Relaxed crystal structures

Cu2Al2Se3S (C2), relaxed in B3LYP:
{"group": "C2", "cell": {"a": 12.344, "b": 5.654, "c": 5.642, "beta": 116.74}, "sites": [["Cu", "4c", 0.119, 0, 0.8548], ["Al", "4c", 0.1226, 0.4805, 0.3788], ["Se", "2a", 0, 0.7248, 0], ["Se", "4c", 0.2501, 0.735, 0.7414], ["S", "2b", 0, 0.2564, 0.5]]}

LiCu15Al16Se24S8 (P1), relaxed in B3LYP:
{"group": "P1", "cell": {"a": 12.647, "b": 12.389, "c": 11.316, "alpha": 117.16, "beta": 116.61, "gamma": 78.48}, "sites": [["Li", "1a", 0.6313, 0.1183, 0.8768], ["Cu", "1a", 0.1177, 0.3811, 0.0002], ["Cu", "1a", 0.8817, 0.6194, 0.0012], ["Cu", "1a", 0.3676, 0.8806, 0.125], ["Cu", "1a", 0.1309, 0.1192, 0.1259], ["Cu", "1a", 0.6177, 0.3804, 0.2497], ["Cu", "1a", 0.3825, 0.6193, 0.2517], ["Cu", "1a", 0.8682, 0.8805, 0.3748], ["Cu", "1a", 0.632, 0.1192, 0.3763], ["Cu", "1a", 0.118, 0.3808, 0.5002], ["Cu", "1a", 0.8823, 0.619, 0.5015], ["Cu", "1a", 0.3685, 0.8812, 0.6255], ["Cu", "1a", 0.1334, 0.1192, 0.6269], ["Cu", "1a", 0.6179, 0.3799, 0.7498], ["Cu", "1a", 0.3821, 0.619, 0.7512], ["Cu", "1a", 0.8676, 0.8811, 0.8752], ["Al", "1a", 0.8732, 0.1219, 0.7561], ["Al", "1a", 0.8789, 0.3776, 0.1391], ["Al", "1a", 0.1216, 0.6227, 0.8828], ["Al", "1a", 0.1281, 0.8774, 0.2633], ["Al", "1a", 0.3706, 0.1223, 0.0086], ["Al", "1a", 0.3781, 0.3778, 0.3886], ["Al", "1a", 0.6218, 0.6213, 0.1319], ["Al", "1a", 0.6289, 0.8766, 0.5113], ["Al", "1a", 0.8726, 0.1229, 0.2595], ["Al", "1a", 0.8782, 0.3779, 0.6385], ["Al", "1a", 0.1222, 0.6226, 0.3829], ["Al", "1a", 0.1282, 0.8772, 0.7632], ["Al", "1a", 0.3712, 0.1228, 0.5067], ["Al", "1a", 0.3771, 0.3777, 0.8879], ["Al", "1a", 0.6219, 0.6228, 0.6329], ["Al", "1a", 0.6275, 0.8772, 0.0143], ["Se", "1a", 0.0013, -0.0004, 0.6376], ["Se", "1a", 0.7548, 0.2501, 0.6354], ["Se", "1a", 0.9953, 0.2497, 0.0052], ["Se", "1a", 0.2494, 0.5005, 0.7636], ["Se", "1a", 0.0044, 0.7503, 0.7606], ["Se", "1a", 0.2453, 0.7497, 0.1309], ["Se", "1a", 0.4979, -0.0009, 0.8904], ["Se", "1a", 0.2543, 0.2503, 0.8861], ["Se", "1a", 0.4951, 0.2499, 0.2561], ["Se", "1a", 0.7501, 0.4992, 0.0131], ["Se", "1a", 0.5043, 0.7494, 0.0108], ["Se", "1a", 0.7458, 0.7486, 0.3793], ["Se", "1a", -0.0004, 0.0001, 0.1388], ["Se", "1a", 0.7567, 0.2513, 0.1387], ["Se", "1a", 0.9962, 0.25, 0.5072], ["Se", "1a", 0.2502, 0.5003, 0.2636], ["Se", "1a", 0.0047, 0.75, 0.2604], ["Se", "1a", 0.2458, 0.7498, 0.631], ["Se", "1a", 0.4998, 0, 0.388], ["Se", "1a", 0.2539, 0.2503, 0.3846], ["Se", "1a", 0.4931, 0.2505, 0.7544], ["Se", "1a", 0.7498, 0.5002, 0.5136], ["Se", "1a", 0.5051, 0.7508, 0.5108], ["Se", "1a", 0.7449, 0.7505, 0.8813], ["S", "1a", 0.7524, -0.0021, 0.7435], ["S", "1a", -0.0003, 0.5004, 0.8726], ["S", "1a", 0.2488, -0.0002, 0.9978], ["S", "1a", 0.4997, 0.4995, 0.122], ["S", "1a", 0.7501, 0.0001, 0.2479], ["S", "1a", 0.0005, 0.5002, 0.3728], ["S", "1a", 0.2503, -0.0001, 0.4971], ["S", "1a", 0.5002, 0.5, 0.6225]]}

KCu15Al16Se24S8 (P1), relaxed in B3LYP:
{"group": "P1", "cell": {"a": 12.771, "b": 12.409, "c": 11.427, "alpha": 117.24, "beta": 116.79, "gamma": 78.44}, "sites": [["K", "1a", 0.6377, 0.1054, 0.8712], ["Cu", "1a", 0.1169, 0.3809, 0.0005], ["Cu", "1a", 0.8798, 0.6198, 0.0006], ["Cu", "1a", 0.3666, 0.8798, 0.1255], ["Cu", "1a", 0.1241, 0.1192, 0.1223], ["Cu", "1a", 0.6126, 0.3856, 0.257], ["Cu", "1a", 0.3836, 0.6202, 0.2528], ["Cu", "1a", 0.8698, 0.8788, 0.3732], ["Cu", "1a", 0.6321, 0.119, 0.3761], ["Cu", "1a", 0.1186, 0.3817, 0.5016], ["Cu", "1a", 0.8841, 0.6179, 0.5002], ["Cu", "1a", 0.3653, 0.8779, 0.6182], ["Cu", "1a", 0.1413, 0.1187, 0.6303], ["Cu", "1a", 0.6206, 0.3823, 0.746], ["Cu", "1a", 0.3814, 0.6187, 0.751], ["Cu", "1a", 0.8735, 0.8752, 0.8784], ["Al", "1a", 0.8807, 0.1185, 0.7473], ["Al", "1a", 0.8825, 0.3789, 0.1426], ["Al", "1a", 0.1207, 0.6232, 0.8841], ["Al", "1a", 0.1275, 0.8772, 0.2625], ["Al", "1a", 0.3642, 0.1216, 0.0142], ["Al", "1a", 0.3766, 0.3796, 0.3885], ["Al", "1a", 0.6213, 0.6138, 0.1266], ["Al", "1a", 0.6323, 0.8706, 0.4998], ["Al", "1a", 0.8774, 0.1257, 0.2705], ["Al", "1a", 0.8794, 0.3794, 0.6405], ["Al", "1a", 0.1235, 0.6233, 0.3825], ["Al", "1a", 0.129, 0.8755, 0.7626], ["Al", "1a", 0.3665, 0.1247, 0.4993], ["Al", "1a", 0.3719, 0.3795, 0.8865], ["Al", "1a", 0.6219, 0.6258, 0.6349], ["Al", "1a", 0.6249, 0.8746, 0.0198], ["Se", "1a", 0.01, -0.0022, 0.6337], ["Se", "1a", 0.7568, 0.2493, 0.6338], ["Se", "1a", 0.992, 0.2481, 0.001], ["Se", "1a", 0.2463, 0.5031, 0.7655], ["Se", "1a", 0.006, 0.7475, 0.759], ["Se", "1a", 0.2441, 0.7499, 0.1315], ["Se", "1a", 0.4773, -0.0183, 0.8923], ["Se", "1a", 0.255, 0.2501, 0.8893], ["Se", "1a", 0.4928, 0.2501, 0.2578], ["Se", "1a", 0.7504, 0.4947, 0.0104], ["Se", "1a", 0.5033, 0.7442, 0.0123], ["Se", "1a", 0.7464, 0.7411, 0.3691], ["Se", "1a", -0.0028, 0.0011, 0.1413], ["Se", "1a", 0.7712, 0.2707, 0.1763], ["Se", "1a", 1.0016, 0.2513, 0.5166], ["Se", "1a", 0.2503, 0.5016, 0.2633], ["Se", "1a", 0.0053, 0.7494, 0.2592], ["Se", "1a", 0.2455, 0.7482, 0.6295], ["Se", "1a", 0.5002, 0.0009, 0.3882], ["Se", "1a", 0.249, 0.2512, 0.3775], ["Se", "1a", 0.4771, 0.2666, 0.7392], ["Se", "1a", 0.7503, 0.504, 0.5192], ["Se", "1a", 0.5081, 0.7539, 0.5116], ["Se", "1a", 0.7418, 0.7541, 0.8842], ["S", "1a", 0.7779, -0.0276, 0.7173], ["S", "1a", -0.0011, 0.5017, 0.8744], ["S", "1a", 0.242, -0.0013, 0.9998], ["S", "1a", 0.498, 0.4968, 0.12], ["S", "1a", 0.7502, 0.001, 0.2498], ["S", "1a", 0.004, 0.5019, 0.3733], ["S", "1a", 0.2515, -0.0001, 0.4943], ["S", "1a", 0.4994, 0.5029, 0.6212]]}

Cu15AuAl16Se24S8 (P1), relaxed in B3LYP:
{"group": "P1", "cell": {"a": 12.666, "b": 12.411, "c": 11.33, "alpha": 117.11, "beta": 116.59, "gamma": 78.51}, "sites": [["Au", "1a", 0.6405, 0.1167, 0.8787], ["Cu", "1a", 0.1178, 0.3808, 0.0002], ["Cu", "1a", 0.8821, 0.619, 0.0015], ["Cu", "1a", 0.3676, 0.8802, 0.1248], ["Cu", "1a", 0.1304, 0.1189, 0.1253], ["Cu", "1a", 0.6144, 0.3847, 0.2545], ["Cu", "1a", 0.3823, 0.6193, 0.2515], ["Cu", "1a", 0.868, 0.88, 0.3745], ["Cu", "1a", 0.6324, 0.1191, 0.3766], ["Cu", "1a", 0.118, 0.3812, 0.5003], ["Cu", "1a", 0.883, 0.6188, 0.5008], ["Cu", "1a", 0.3658, 0.8787, 0.6208], ["Cu", "1a", 0.1346, 0.1188, 0.6275], ["Cu", "1a", 0.619, 0.3827, 0.7487], ["Cu", "1a", 0.382, 0.6191, 0.7516], ["Cu", "1a", 0.871, 0.8769, 0.8771], ["Al", "1a", 0.8747, 0.1219, 0.7554], ["Al", "1a", 0.8795, 0.3781, 0.1392], ["Al", "1a", 0.1219, 0.6224, 0.883], ["Al", "1a", 0.128, 0.8774, 0.2631], ["Al", "1a", 0.37, 0.1223, 0.0097], ["Al", "1a", 0.3774, 0.3781, 0.3884], ["Al", "1a", 0.6218, 0.6203, 0.131], ["Al", "1a", 0.6283, 0.8752, 0.5089], ["Al", "1a", 0.874, 0.1226, 0.2618], ["Al", "1a", 0.8787, 0.378, 0.6392], ["Al", "1a", 0.1223, 0.6227, 0.3826], ["Al", "1a", 0.1284, 0.8769, 0.7631], ["Al", "1a", 0.3704, 0.1227, 0.5051], ["Al", "1a", 0.3764, 0.378, 0.8879], ["Al", "1a", 0.6219, 0.6236, 0.6336], ["Al", "1a", 0.6277, 0.8769, 0.015], ["Se", "1a", 0.0026, -0.0008, 0.637], ["Se", "1a", 0.7551, 0.2501, 0.6353], ["Se", "1a", 0.9949, 0.2491, 0.0049], ["Se", "1a", 0.2491, 0.5007, 0.7638], ["Se", "1a", 0.0054, 0.7489, 0.7598], ["Se", "1a", 0.2452, 0.7498, 0.131], ["Se", "1a", 0.4931, -0.0059, 0.888], ["Se", "1a", 0.2548, 0.25, 0.8866], ["Se", "1a", 0.4948, 0.2497, 0.2568], ["Se", "1a", 0.7501, 0.4986, 0.0125], ["Se", "1a", 0.5044, 0.7488, 0.011], ["Se", "1a", 0.7456, 0.7474, 0.3777], ["Se", "1a", -0.0005, 0.0002, 0.1393], ["Se", "1a", 0.7599, 0.259, 0.1527], ["Se", "1a", 0.9975, 0.2501, 0.5092], ["Se", "1a", 0.25, 0.5003, 0.2632], ["Se", "1a", 0.0047, 0.75, 0.2603], ["Se", "1a", 0.2454, 0.749, 0.6304], ["Se", "1a", 0.5, 0.0002, 0.3882], ["Se", "1a", 0.2528, 0.2503, 0.3833], ["Se", "1a", 0.4901, 0.2557, 0.7501], ["Se", "1a", 0.7505, 0.5016, 0.516], ["Se", "1a", 0.5051, 0.7506, 0.5104], ["Se", "1a", 0.7448, 0.7502, 0.882], ["S", "1a", 0.7598, -0.01, 0.7386], ["S", "1a", 0, 0.5003, 0.8731], ["S", "1a", 0.2481, -0.0006, 0.998], ["S", "1a", 0.4993, 0.4994, 0.1216], ["S", "1a", 0.75, 0.0002, 0.2482], ["S", "1a", 0.0012, 0.5005, 0.3725], ["S", "1a", 0.2503, -0.0002, 0.4965], ["S", "1a", 0.4994, 0.5011, 0.6218]]}

Cu16ScAl15Se24S8 (P1), relaxed in B3LYP:
{"group": "P1", "cell": {"a": 12.654, "b": 12.449, "c": 11.309, "alpha": 117.05, "beta": 116.6, "gamma": 78.63}, "sites": [["Cu", "1a", 0.6321, 0.119, 0.8763], ["Cu", "1a", 0.1209, 0.383, -0.0014], ["Cu", "1a", 0.8847, 0.6178, -0.0003], ["Cu", "1a", 0.3705, 0.8815, 0.1245], ["Cu", "1a", 0.1352, 0.1193, 0.1266], ["Cu", "1a", 0.6203, 0.3811, 0.249], ["Cu", "1a", 0.3824, 0.6168, 0.2461], ["Cu", "1a", 0.8711, 0.8799, 0.3729], ["Cu", "1a", 0.6337, 0.1195, 0.3737], ["Cu", "1a", 0.1206, 0.3815, 0.4992], ["Cu", "1a", 0.8842, 0.6243, 0.5022], ["Cu", "1a", 0.3701, 0.8807, 0.6237], ["Cu", "1a", 0.1371, 0.1198, 0.6233], ["Cu", "1a", 0.6195, 0.3826, 0.7503], ["Cu", "1a", 0.3858, 0.6179, 0.751], ["Cu", "1a", 0.8698, 0.8779, 0.8745], ["Sc", "1a", 0.872, 0.1203, 0.7558], ["Al", "1a", 0.8822, 0.3813, 0.1435], ["Al", "1a", 0.1246, 0.623, 0.8809], ["Al", "1a", 0.1307, 0.8772, 0.2612], ["Al", "1a", 0.3733, 0.1228, 0.006], ["Al", "1a", 0.3802, 0.3774, 0.3865], ["Al", "1a", 0.624, 0.6226, 0.1312], ["Al", "1a", 0.6249, 0.8728, 0.5087], ["Al", "1a", 0.8741, 0.1229, 0.2561], ["Al", "1a", 0.8793, 0.3817, 0.6338], ["Al", "1a", 0.1251, 0.6228, 0.3819], ["Al", "1a", 0.1345, 0.8751, 0.7611], ["Al", "1a", 0.3752, 0.1225, 0.5061], ["Al", "1a", 0.3805, 0.3774, 0.8866], ["Al", "1a", 0.6229, 0.6222, 0.6302], ["Al", "1a", 0.6302, 0.8772, 0.0121], ["Se", "1a", 0.0111, -0.0059, 0.6325], ["Se", "1a", 0.7526, 0.259, 0.6289], ["Se", "1a", 1.0032, 0.2585, 0.018], ["Se", "1a", 0.2527, 0.5, 0.7622], ["Se", "1a", 0.0085, 0.7519, 0.7605], ["Se", "1a", 0.2479, 0.75, 0.1288], ["Se", "1a", 0.5012, -0.0005, 0.8874], ["Se", "1a", 0.2566, 0.2504, 0.8832], ["Se", "1a", 0.497, 0.2503, 0.2534], ["Se", "1a", 0.7529, 0.5002, 0.0138], ["Se", "1a", 0.5067, 0.7502, 0.0093], ["Se", "1a", 0.746, 0.7514, 0.3789], ["Se", "1a", 0.0021, -0.0002, 0.1367], ["Se", "1a", 0.7573, 0.2508, 0.1344], ["Se", "1a", 0.9976, 0.2507, 0.5039], ["Se", "1a", 0.2523, 0.5, 0.2621], ["Se", "1a", 0.0076, 0.7491, 0.2579], ["Se", "1a", 0.2511, 0.7474, 0.6297], ["Se", "1a", 0.5028, -0.0001, 0.3871], ["Se", "1a", 0.2576, 0.2505, 0.3852], ["Se", "1a", 0.4982, 0.25, 0.7548], ["Se", "1a", 0.7518, 0.5043, 0.5102], ["Se", "1a", 0.502, 0.746, 0.5048], ["Se", "1a", 0.7465, 0.7478, 0.8792], ["S", "1a", 0.7416, -0.0109, 0.7434], ["S", "1a", 0.0021, 0.5008, 0.8692], ["S", "1a", 0.2524, 0.0002, 0.9961], ["S", "1a", 0.5022, 0.4997, 0.1201], ["S", "1a", 0.7526, 0.0001, 0.2458], ["S", "1a", 0.003, 0.5041, 0.3763], ["S", "1a", 0.2536, -0.0004, 0.4947], ["S", "1a", 0.5019, 0.4998, 0.6205]]}

Cu16GaAl15Se24S8 (P1), relaxed in B3LYP:
{"group": "P1", "cell": {"a": 12.631, "b": 12.401, "c": 11.304, "alpha": 117.12, "beta": 116.58, "gamma": 78.67}, "sites": [["Cu", "1a", 0.6321, 0.119, 0.8763], ["Cu", "1a", 0.1188, 0.3824, 0.0012], ["Cu", "1a", 0.8826, 0.6194, 0.0017], ["Cu", "1a", 0.3685, 0.8819, 0.126], ["Cu", "1a", 0.1325, 0.12, 0.1277], ["Cu", "1a", 0.6185, 0.3816, 0.2504], ["Cu", "1a", 0.3826, 0.6199, 0.2517], ["Cu", "1a", 0.8683, 0.8808, 0.3746], ["Cu", "1a", 0.6325, 0.1201, 0.3761], ["Cu", "1a", 0.1185, 0.3817, 0.5009], ["Cu", "1a", 0.8825, 0.6204, 0.5021], ["Cu", "1a", 0.3684, 0.8815, 0.6256], ["Cu", "1a", 0.1329, 0.1194, 0.6269], ["Cu", "1a", 0.6182, 0.382, 0.7509], ["Cu", "1a", 0.3826, 0.6198, 0.7521], ["Cu", "1a", 0.8678, 0.881, 0.8755], ["Ga", "1a", 0.8731, 0.1242, 0.7581], ["Al", "1a", 0.8786, 0.3786, 0.1392], ["Al", "1a", 0.1225, 0.6234, 0.883], ["Al", "1a", 0.1287, 0.8783, 0.2636], ["Al", "1a", 0.372, 0.1233, 0.0078], ["Al", "1a", 0.3786, 0.3783, 0.3886], ["Al", "1a", 0.6224, 0.6233, 0.1331], ["Al", "1a", 0.6285, 0.8782, 0.5139], ["Al", "1a", 0.8724, 0.1232, 0.2579], ["Al", "1a", 0.8786, 0.3787, 0.6382], ["Al", "1a", 0.1225, 0.6233, 0.3832], ["Al", "1a", 0.1288, 0.878, 0.7636], ["Al", "1a", 0.3728, 0.1233, 0.5082], ["Al", "1a", 0.3786, 0.3782, 0.8885], ["Al", "1a", 0.6222, 0.6233, 0.6328], ["Al", "1a", 0.6284, 0.8781, 0.0135], ["Se", "1a", 0.0015, -0.0011, 0.6361], ["Se", "1a", 0.7529, 0.2526, 0.634], ["Se", "1a", 0.9985, 0.2525, 0.0096], ["Se", "1a", 0.2505, 0.5007, 0.7639], ["Se", "1a", 0.005, 0.751, 0.7611], ["Se", "1a", 0.2461, 0.7507, 0.1312], ["Se", "1a", 0.5001, 0.0006, 0.8888], ["Se", "1a", 0.2549, 0.251, 0.8857], ["Se", "1a", 0.4957, 0.2508, 0.2559], ["Se", "1a", 0.7505, 0.5007, 0.014], ["Se", "1a", 0.5049, 0.7509, 0.011], ["Se", "1a", 0.7458, 0.7507, 0.3812], ["Se", "1a", 0.0004, 0.0005, 0.1386], ["Se", "1a", 0.755, 0.2507, 0.1355], ["Se", "1a", 0.996, 0.2505, 0.5062], ["Se", "1a", 0.2507, 0.501, 0.2642], ["Se", "1a", 0.0052, 0.7505, 0.2605], ["Se", "1a", 0.2462, 0.7505, 0.6313], ["Se", "1a", 0.5008, 0.0009, 0.389], ["Se", "1a", 0.2552, 0.251, 0.3863], ["Se", "1a", 0.4962, 0.2507, 0.7565], ["Se", "1a", 0.7503, 0.5011, 0.5135], ["Se", "1a", 0.5047, 0.7507, 0.5106], ["Se", "1a", 0.7457, 0.7501, 0.8813], ["S", "1a", 0.7493, -0.0009, 0.7487], ["S", "1a", 0.0006, 0.5009, 0.8726], ["S", "1a", 0.2502, 0.0009, 0.9978], ["S", "1a", 0.5005, 0.5007, 0.1227], ["S", "1a", 0.7505, 0.0006, 0.2475], ["S", "1a", 0.0006, 0.5011, 0.3733], ["S", "1a", 0.2508, 0.0007, 0.4977], ["S", "1a", 0.5003, 0.5009, 0.6227]]}

AgCu15Al16Se24S8 (P1), relaxed in B3LYP:
{"group": "P1", "cell": {"a": 12.676, "b": 12.408, "c": 11.341, "alpha": 117.17, "beta": 116.6, "gamma": 78.49}, "sites": [["Ag", "1a", 0.6318, 0.1185, 0.8773], ["Cu", "1a", 0.1176, 0.3809, 0], ["Cu", "1a", 0.8816, 0.6192, 0.0013], ["Cu", "1a", 0.3674, 0.8804, 0.1249], ["Cu", "1a", 0.1293, 0.119, 0.1246], ["Cu", "1a", 0.6152, 0.3839, 0.2538], ["Cu", "1a", 0.3825, 0.6194, 0.2515], ["Cu", "1a", 0.8682, 0.8802, 0.3745], ["Cu", "1a", 0.6322, 0.1191, 0.3763], ["Cu", "1a", 0.1179, 0.3813, 0.5004], ["Cu", "1a", 0.8829, 0.6188, 0.5009], ["Cu", "1a", 0.3656, 0.8784, 0.6201], ["Cu", "1a", 0.135, 0.1188, 0.6278], ["Cu", "1a", 0.6197, 0.3831, 0.7485], ["Cu", "1a", 0.3818, 0.6191, 0.7514], ["Cu", "1a", 0.8699, 0.8783, 0.8766], ["Al", "1a", 0.8747, 0.1214, 0.7545], ["Al", "1a", 0.88, 0.3782, 0.1398], ["Al", "1a", 0.1214, 0.6229, 0.8832], ["Al", "1a", 0.1278, 0.8774, 0.263], ["Al", "1a", 0.3693, 0.1222, 0.0101], ["Al", "1a", 0.3774, 0.3783, 0.3882], ["Al", "1a", 0.6218, 0.6198, 0.131], ["Al", "1a", 0.6291, 0.8754, 0.5089], ["Al", "1a", 0.8743, 0.1231, 0.2626], ["Al", "1a", 0.8787, 0.3782, 0.6392], ["Al", "1a", 0.1223, 0.6228, 0.3826], ["Al", "1a", 0.1282, 0.8768, 0.763], ["Al", "1a", 0.3696, 0.1229, 0.5039], ["Al", "1a", 0.3756, 0.3786, 0.8878], ["Al", "1a", 0.6219, 0.6239, 0.6336], ["Al", "1a", 0.6276, 0.8762, 0.0158], ["Se", "1a", 0.003, -0.0008, 0.6369], ["Se", "1a", 0.7553, 0.25, 0.635], ["Se", "1a", 0.9946, 0.2493, 0.0043], ["Se", "1a", 0.2485, 0.5012, 0.764], ["Se", "1a", 0.0049, 0.7493, 0.76], ["Se", "1a", 0.245, 0.7498, 0.131], ["Se", "1a", 0.4914, -0.0078, 0.8888], ["Se", "1a", 0.2549, 0.2499, 0.8868], ["Se", "1a", 0.4946, 0.2499, 0.2566], ["Se", "1a", 0.7502, 0.4984, 0.0127], ["Se", "1a", 0.5043, 0.7482, 0.0113], ["Se", "1a", 0.7457, 0.7471, 0.3774], ["Se", "1a", -0.0008, 0.0002, 0.1394], ["Se", "1a", 0.7613, 0.2586, 0.1528], ["Se", "1a", 0.9979, 0.2503, 0.5099], ["Se", "1a", 0.25, 0.5005, 0.2632], ["Se", "1a", 0.0048, 0.75, 0.2602], ["Se", "1a", 0.2452, 0.7491, 0.6303], ["Se", "1a", 0.4999, 0.0003, 0.3881], ["Se", "1a", 0.2523, 0.2506, 0.3824], ["Se", "1a", 0.4881, 0.2575, 0.7482], ["Se", "1a", 0.7504, 0.5016, 0.5159], ["Se", "1a", 0.5055, 0.7511, 0.5104], ["Se", "1a", 0.7445, 0.7507, 0.8821], ["S", "1a", 0.7591, -0.009, 0.7381], ["S", "1a", -0.0002, 0.5005, 0.8731], ["S", "1a", 0.2474, -0.0007, 0.9981], ["S", "1a", 0.4993, 0.499, 0.1215], ["S", "1a", 0.7501, 0.0003, 0.2483], ["S", "1a", 0.0014, 0.5008, 0.3727], ["S", "1a", 0.2503, 0, 0.4962], ["S", "1a", 0.4994, 0.5014, 0.6216]]}

Cu16InAl15Se24S8 (P1), relaxed in B3LYP:
{"group": "P1", "cell": {"a": 12.657, "b": 12.444, "c": 11.325, "alpha": 117.09, "beta": 116.58, "gamma": 78.67}, "sites": [["Cu", "1a", 0.6321, 0.119, 0.8763], ["Cu", "1a", 0.1237, 0.3857, 0.0007], ["Cu", "1a", 0.8859, 0.6179, -0.0003], ["Cu", "1a", 0.372, 0.8828, 0.1255], ["Cu", "1a", 0.1377, 0.1197, 0.1303], ["Cu", "1a", 0.6218, 0.3818, 0.2489], ["Cu", "1a", 0.385, 0.6191, 0.2483], ["Cu", "1a", 0.871, 0.8781, 0.3686], ["Cu", "1a", 0.6342, 0.1201, 0.3706], ["Cu", "1a", 0.1218, 0.3822, 0.5004], ["Cu", "1a", 0.8857, 0.6244, 0.5027], ["Cu", "1a", 0.3715, 0.8813, 0.624], ["Cu", "1a", 0.1391, 0.1199, 0.6246], ["Cu", "1a", 0.6196, 0.3848, 0.7514], ["Cu", "1a", 0.3866, 0.6193, 0.752], ["Cu", "1a", 0.8712, 0.8775, 0.8759], ["In", "1a", 0.8766, 0.1249, 0.7573], ["Al", "1a", 0.883, 0.3815, 0.1434], ["Al", "1a", 0.1261, 0.6238, 0.8816], ["Al", "1a", 0.1326, 0.878, 0.262], ["Al", "1a", 0.3738, 0.1236, 0.0061], ["Al", "1a", 0.3817, 0.3787, 0.3874], ["Al", "1a", 0.6255, 0.6235, 0.132], ["Al", "1a", 0.6286, 0.8757, 0.5111], ["Al", "1a", 0.8756, 0.1234, 0.2565], ["Al", "1a", 0.8809, 0.382, 0.6343], ["Al", "1a", 0.1265, 0.6236, 0.3828], ["Al", "1a", 0.1348, 0.8761, 0.7619], ["Al", "1a", 0.3775, 0.1235, 0.5076], ["Al", "1a", 0.3819, 0.3784, 0.8873], ["Al", "1a", 0.6244, 0.6233, 0.6308], ["Al", "1a", 0.6309, 0.8778, 0.012], ["Se", "1a", 0.0121, -0.0083, 0.6272], ["Se", "1a", 0.7493, 0.2609, 0.6256], ["Se", "1a", 1.0094, 0.2611, 0.0238], ["Se", "1a", 0.254, 0.5008, 0.763], ["Se", "1a", 0.0094, 0.7523, 0.7611], ["Se", "1a", 0.2496, 0.7509, 0.1294], ["Se", "1a", 0.5017, 0.0001, 0.8879], ["Se", "1a", 0.2577, 0.2514, 0.8838], ["Se", "1a", 0.4975, 0.2516, 0.2529], ["Se", "1a", 0.7542, 0.5007, 0.0143], ["Se", "1a", 0.5079, 0.751, 0.0103], ["Se", "1a", 0.7479, 0.752, 0.3796], ["Se", "1a", 0.0036, 0.0002, 0.1376], ["Se", "1a", 0.7587, 0.2509, 0.1346], ["Se", "1a", 0.9989, 0.2508, 0.5047], ["Se", "1a", 0.2547, 0.5019, 0.2642], ["Se", "1a", 0.0097, 0.749, 0.2575], ["Se", "1a", 0.2518, 0.7488, 0.6305], ["Se", "1a", 0.5051, 0.0013, 0.3884], ["Se", "1a", 0.2599, 0.2518, 0.3875], ["Se", "1a", 0.4999, 0.2511, 0.7562], ["Se", "1a", 0.7529, 0.5044, 0.5108], ["Se", "1a", 0.5052, 0.7486, 0.5069], ["Se", "1a", 0.7475, 0.7481, 0.88], ["S", "1a", 0.745, -0.0089, 0.7474], ["S", "1a", 0.0035, 0.5013, 0.8696], ["S", "1a", 0.2529, 0.0012, 0.9966], ["S", "1a", 0.5036, 0.5007, 0.121], ["S", "1a", 0.7537, 0.0003, 0.2454], ["S", "1a", 0.0044, 0.5042, 0.3764], ["S", "1a", 0.2555, 0.0004, 0.4955], ["S", "1a", 0.5028, 0.5016, 0.6209]]}

NaCu15Al16Se24S8 (P1), relaxed in B3LYP:
{"group": "P1", "cell": {"a": 12.703, "b": 12.4, "c": 11.369, "alpha": 117.21, "beta": 116.67, "gamma": 78.45}, "sites": [["Na", "1a", 0.6333, 0.1139, 0.8748], ["Cu", "1a", 0.1174, 0.381, 0.0002], ["Cu", "1a", 0.8809, 0.6193, 0.0009], ["Cu", "1a", 0.3671, 0.8801, 0.125], ["Cu", "1a", 0.1278, 0.1189, 0.1239], ["Cu", "1a", 0.6154, 0.383, 0.2534], ["Cu", "1a", 0.3831, 0.6194, 0.2519], ["Cu", "1a", 0.8688, 0.8796, 0.374], ["Cu", "1a", 0.6321, 0.119, 0.3761], ["Cu", "1a", 0.1182, 0.3811, 0.5007], ["Cu", "1a", 0.8832, 0.6183, 0.5009], ["Cu", "1a", 0.3667, 0.8793, 0.6216], ["Cu", "1a", 0.137, 0.1185, 0.6284], ["Cu", "1a", 0.6192, 0.3815, 0.7476], ["Cu", "1a", 0.3819, 0.6187, 0.7511], ["Cu", "1a", 0.8701, 0.8784, 0.8767], ["Al", "1a", 0.8767, 0.1203, 0.752], ["Al", "1a", 0.881, 0.3781, 0.1409], ["Al", "1a", 0.1211, 0.623, 0.8833], ["Al", "1a", 0.1279, 0.877, 0.2628], ["Al", "1a", 0.3676, 0.1218, 0.0112], ["Al", "1a", 0.3773, 0.3785, 0.3884], ["Al", "1a", 0.6217, 0.6177, 0.1296], ["Al", "1a", 0.6303, 0.8737, 0.5058], ["Al", "1a", 0.8753, 0.1238, 0.265], ["Al", "1a", 0.8788, 0.3784, 0.6394], ["Al", "1a", 0.1229, 0.6229, 0.3828], ["Al", "1a", 0.1285, 0.8761, 0.7628], ["Al", "1a", 0.3686, 0.1234, 0.5025], ["Al", "1a", 0.3745, 0.3785, 0.8869], ["Al", "1a", 0.6219, 0.6242, 0.6338], ["Al", "1a", 0.6265, 0.8755, 0.017], ["Se", "1a", 0.0052, -0.0015, 0.6357], ["Se", "1a", 0.7558, 0.2497, 0.6346], ["Se", "1a", 0.994, 0.2489, 0.0032], ["Se", "1a", 0.2479, 0.5017, 0.7643], ["Se", "1a", 0.0049, 0.749, 0.7598], ["Se", "1a", 0.2448, 0.7495, 0.131], ["Se", "1a", 0.4887, -0.0091, 0.8913], ["Se", "1a", 0.2547, 0.25, 0.8875], ["Se", "1a", 0.4941, 0.2499, 0.2568], ["Se", "1a", 0.7504, 0.4969, 0.012], ["Se", "1a", 0.5039, 0.7468, 0.0115], ["Se", "1a", 0.7461, 0.7451, 0.3748], ["Se", "1a", -0.0013, 0.0002, 0.14], ["Se", "1a", 0.764, 0.2599, 0.1567], ["Se", "1a", 0.999, 0.2505, 0.5118], ["Se", "1a", 0.2503, 0.5008, 0.2634], ["Se", "1a", 0.005, 0.7495, 0.2599], ["Se", "1a", 0.2457, 0.749, 0.6304], ["Se", "1a", 0.4998, 0.0002, 0.3877], ["Se", "1a", 0.2514, 0.2506, 0.3809], ["Se", "1a", 0.4852, 0.2582, 0.7463], ["Se", "1a", 0.7502, 0.5018, 0.5162], ["Se", "1a", 0.5064, 0.7519, 0.5109], ["Se", "1a", 0.7436, 0.7517, 0.8826], ["S", "1a", 0.7633, -0.013, 0.7322], ["S", "1a", -0.0006, 0.5009, 0.8734], ["S", "1a", 0.2458, -0.001, 0.9985], ["S", "1a", 0.4989, 0.498, 0.1208], ["S", "1a", 0.7503, 0.0002, 0.2489], ["S", "1a", 0.0023, 0.5009, 0.3731], ["S", "1a", 0.2508, -0.0004, 0.4956], ["S", "1a", 0.4997, 0.5014, 0.6217]]}
